Relaxed surfaces of GaHf11N12 (P-6m2)

Miller indices refer to the conventional cell with roughly a = 3.2 Å, c = 32.9 Å. A slab's termination, or an adsorbate's site, needn't be the most stable one. Unless it was free, the lattice is the bulk crystal's, which may come from another functional.

A (10-13) slab (4 Ga, 44 Hf and 48 N atoms), relaxed in r2SCAN with the first 38 atoms held:
96
Lattice="3.1804 0 0 1.5902 33.9139 0 0 0 25.5757" pbc="T T F"
N 1.59 7.416 10.798
N 1.59 23.786 11.124
Ga 1.59 31.23 11.101
N 3.18 12.795 11.203
Hf 3.18 28.054 11.25
N 1.59 1.844 11.292
Hf 1.59 16.975 11.307
Hf 3.18 5.94 11.374
N 3.18 21.13 11.404
N 1.59 10.139 11.482
N 1.59 33.2 11.596
N 1.59 26.478 11.801
N 3.18 15.527 11.889
N 1.59 4.536 11.968
Hf 1.59 13.937 12.437
Hf 3.18 24.925 12.357
Hf 3.18 2.949 12.516
Hf 1.59 22.158 12.609
Hf 1.59 0.044 12.733
Hf 3.18 11.123 12.676
Hf 3.18 19.321 12.843
Hf 1.59 8.33 12.921
N 3.18 28.588 13.277
N 1.59 17.736 13.391
N 3.18 6.745 13.47
N 3.18 23.115 13.796
Ga 3.18 30.559 13.772
N 1.59 12.124 13.874
Hf 1.59 27.383 13.921
N 3.18 1.173 13.963
Hf 1.59 5.269 14.046
Hf 3.18 16.304 13.978
N 1.59 20.459 14.075
N 3.18 9.468 14.154
N 3.18 32.529 14.267
N 3.18 25.807 14.472
N 3.18 3.865 14.64
N 1.59 14.856 14.561
Hf 3.18 20.602 7.727
Hf 1.59 9.573 7.799
N 1.59 19.082 7.977
N 3.18 8.047 8.062
N 3.18 30.125 8.067
Hf 1.59 28.933 8.623
Hf 3.18 17.752 8.716
N 1.59 21.768 8.717
Hf 1.59 6.711 8.799
N 3.18 10.74 8.783
N 3.18 24.639 8.806
N 1.59 13.603 8.851
N 3.18 33.566 8.877
N 3.18 2.495 8.955
Ga 3.18 31.734 8.982
N 3.18 27.36 9.136
N 1.59 16.33 9.21
N 3.18 5.302 9.309
Hf 1.59 25.725 9.517
Hf 1.59 3.45 9.716
Hf 3.18 14.625 9.667
Hf 3.18 0.563 9.775
Hf 1.59 11.87 9.835
Hf 3.18 22.896 9.774
Hf 1.59 20.007 10.23
Hf 3.18 8.995 10.304
N 3.18 18.42 10.725
N 1.59 29.293 10.657
Hf 1.59 24.227 14.99
Hf 3.18 13.247 15.074
Hf 1.59 2.249 15.179
Hf 1.59 10.438 15.346
Hf 3.18 21.434 15.27
Hf 1.59 33.296 15.384
Hf 1.59 18.633 15.614
Hf 3.18 7.624 15.678
Ga 1.59 29.974 15.86
N 3.18 17.027 16.096
N 1.59 27.935 16.062
N 1.59 6.04 16.159
N 1.59 22.469 16.419
N 3.18 11.49 16.488
Hf 3.18 26.528 16.484
N 1.59 0.463 16.639
Hf 3.18 4.536 16.642
Hf 1.59 15.533 16.565
N 3.18 19.806 16.795
N 1.59 8.821 16.873
N 1.59 31.816 17.071
N 1.59 25.152 17.205
N 3.18 14.192 17.291
N 1.59 3.202 17.413
Hf 1.59 12.632 17.63
Hf 3.18 23.606 17.563
Hf 3.18 1.688 17.728
Hf 3.18 9.919 17.929
Hf 1.59 20.911 17.86
Hf 3.18 32.783 18.012
